Relaxed structures: P63/mmc MnAs(10-10) on Fm-3m TiN(100)

3 cells of MnAs(10-10) on 7 of TiN(100), with [1-21-3] along [01-3]; the film is strained by +3.1% and −4.6% in the plane and +0.8% along its normal. The learned potential PET-MAD placed the film on the substrate, for up to three pairs of terminations. DFT then relaxed up to 6 Å on each side of the interface, with the rest of the substrate held and the rest of the film rigid, and the same atoms of each slab alone.

The interface (24 As, 24 Mn, 42 N and 42 Ti atoms), relaxed in r2SCAN+rVV10:
132
Lattice="2.9929 5.9858 0 -8.9787 2.9929 0 0 0 38.4" pbc="T T F"
N -8.977 2.993 6.627
N -5.984 2.993 6.627
N -2.991 2.993 6.627
N 0.001 2.993 6.627
N -5.984 5.985 6.627
N -2.991 5.985 6.627
N 0.001 5.985 6.627
Ti -1.496 1.494 6.809
Ti -7.482 4.487 6.809
Ti -4.489 4.487 6.809
Ti -1.496 4.487 6.809
Ti 1.497 4.487 6.809
Ti -4.489 7.48 6.809
Ti -1.496 7.48 6.809
N -1.497 1.495 8.79
Ti -5.988 2.991 8.81
Ti -2.995 2.991 8.81
Ti -0.002 2.991 8.81
N -7.482 4.488 8.79
N -4.49 4.488 8.79
N -1.497 4.488 8.79
N 1.496 4.488 8.79
Ti -5.988 5.984 8.81
Ti -2.995 5.984 8.81
Ti -0.002 5.984 8.81
Ti 2.991 5.984 8.81
N -4.49 7.481 8.79
N -1.497 7.481 8.79
Ti -1.499 1.496 10.89
N -5.986 2.992 10.92
N -2.993 2.992 10.92
N 0 2.992 10.92
Ti -7.485 4.489 10.89
Ti -4.492 4.489 10.89
Ti -1.499 4.489 10.89
Ti 1.494 4.489 10.89
N -5.986 5.984 10.92
N -2.993 5.985 10.92
N 0 5.984 10.92
N 2.992 5.984 10.92
Ti -4.492 7.482 10.89
Ti -1.499 7.482 10.89
Ti 0 -0.001 13.032
N -4.49 1.497 12.997
N -1.499 1.495 12.995
Ti -5.99 2.991 13.043
Ti -2.992 2.995 13.041
Ti -0.004 2.99 13.041
N -7.483 4.489 12.996
N -4.492 4.488 12.996
N -1.498 4.49 12.995
N 1.494 4.487 12.996
Ti -5.985 5.987 13.043
Ti -2.996 5.985 13.032
Ti -0.002 5.985 13.04
N -4.491 7.482 12.992
Ti -1.486 1.497 15.113
Ti -7.505 4.487 15.117
Ti -4.471 4.49 15.117
Ti -1.511 4.487 15.114
Ti 1.497 4.49 15.116
N -2.993 5.988 15.142
N 2.99 5.982 15.141
Ti -4.491 7.481 15.109
Ti -1.5 7.48 15.116
N -5.983 2.999 15.154
N -2.995 2.986 15.163
N -0.001 2.998 15.163
N -5.992 5.979 15.154
N -0.002 5.985 15.15
Ti -5.988 2.997 17.144
Ti -5.987 5.98 17.144
Ti -0.002 5.984 17.138
N -1.497 1.458 17.182
Ti -2.977 2.983 17.211
Ti -0.018 2.999 17.209
N -7.47 4.507 17.226
N -4.505 4.47 17.226
N -1.499 4.526 17.183
Ti -2.996 5.998 17.226
N -4.491 7.482 17.172
Ti -5.987 8.964 17.226
N -4.481 1.504 17.263
N 1.485 4.481 17.262
As -1.504 2.991 19.775
As -8.523 2.96 19.855
As -3.462 6.016 19.855
Mn -1.73 0.789 21.005
Mn -6.294 2.23 21.001
Mn 0.679 2.197 20.979
Mn -3.686 3.786 20.978
Mn -1.277 5.194 21.005
Mn -5.69 6.745 21
As -4.007 1.501 21.988
As -5.993 4.488 22.002
As 1.001 4.482 21.988
As -0.508 1.496 23.147
As -2.499 4.486 23.148
As -4.496 7.48 23.151
Mn -2.751 2.236 24.19
Mn -7.24 3.746 24.19
Mn -0.256 3.746 24.189
Mn -4.745 5.229 24.191
Mn 2.233 5.231 24.189
Mn -2.247 6.737 24.188
As -4.995 2.991 25.276
As -6.99 5.984 25.276
As -0.007 5.984 25.276
As -8.487 2.991 26.364
As -1.503 2.991 26.364
As -3.499 5.984 26.364
Mn -1.753 0.746 27.451
Mn -6.242 2.243 27.451
Mn 0.741 2.243 27.451
Mn -3.748 3.739 27.451
Mn -1.254 5.236 27.451
Mn -5.743 6.732 27.451
As -3.997 1.495 28.538
As -5.993 4.487 28.538
As 0.991 4.488 28.538
As -0.506 1.495 29.625
As -2.501 4.487 29.625
As -4.496 7.48 29.625
Mn -2.75 2.243 30.712
Mn -7.24 3.739 30.712
Mn -0.256 3.739 30.712
Mn -4.746 5.236 30.712
Mn 2.238 5.236 30.712
Mn -2.252 6.732 30.712
As -4.995 2.991 31.799
As -6.99 5.984 31.799
As -0.007 5.984 31.799

The strained slab of P63/mmc MnAs(10-10) alone (24 As and 24 Mn atoms), relaxed in r2SCAN+rVV10:
48
Lattice="2.9929 5.9858 0 -8.9787 2.9929 0 0 0 25.6" pbc="T T F"
As -8.486 2.99 6.794
As -1.503 2.99 6.794
As -3.498 5.982 6.794
Mn -1.692 0.787 7.963
Mn -6.301 2.199 7.963
Mn 0.682 2.199 7.963
Mn -3.687 3.78 7.963
Mn -1.313 5.192 7.963
Mn -5.682 6.773 7.963
As -3.997 1.493 8.954
As -5.992 4.486 8.954
As 0.992 4.486 8.954
As -0.505 1.493 10.127
As -2.5 4.486 10.127
As -4.496 7.479 10.127
Mn -2.754 2.237 11.169
Mn -7.235 3.742 11.168
Mn -0.251 3.742 11.168
Mn -4.749 5.23 11.169
Mn 2.234 5.23 11.169
Mn -2.247 6.735 11.168
As -4.995 2.99 12.256
As -6.99 5.982 12.256
As -0.006 5.983 12.256
As -8.486 2.99 13.344
As -1.503 2.99 13.344
As -3.498 5.982 13.344
Mn -1.752 0.745 14.431
Mn -6.241 2.241 14.431
Mn 0.742 2.241 14.431
Mn -3.747 3.738 14.431
Mn -1.253 5.234 14.431
Mn -5.743 6.731 14.431
As -3.997 1.493 15.518
As -5.992 4.486 15.518
As 0.991 4.486 15.518
As -0.505 1.493 16.605
As -2.5 4.486 16.605
As -4.496 7.479 16.605
Mn -2.75 2.241 17.692
Mn -7.239 3.738 17.692
Mn -0.256 3.738 17.692
Mn -4.745 5.234 17.692
Mn 2.238 5.234 17.692
Mn -2.251 6.731 17.692
As -4.995 2.99 18.779
As -6.99 5.982 18.779
As -0.006 5.983 18.779
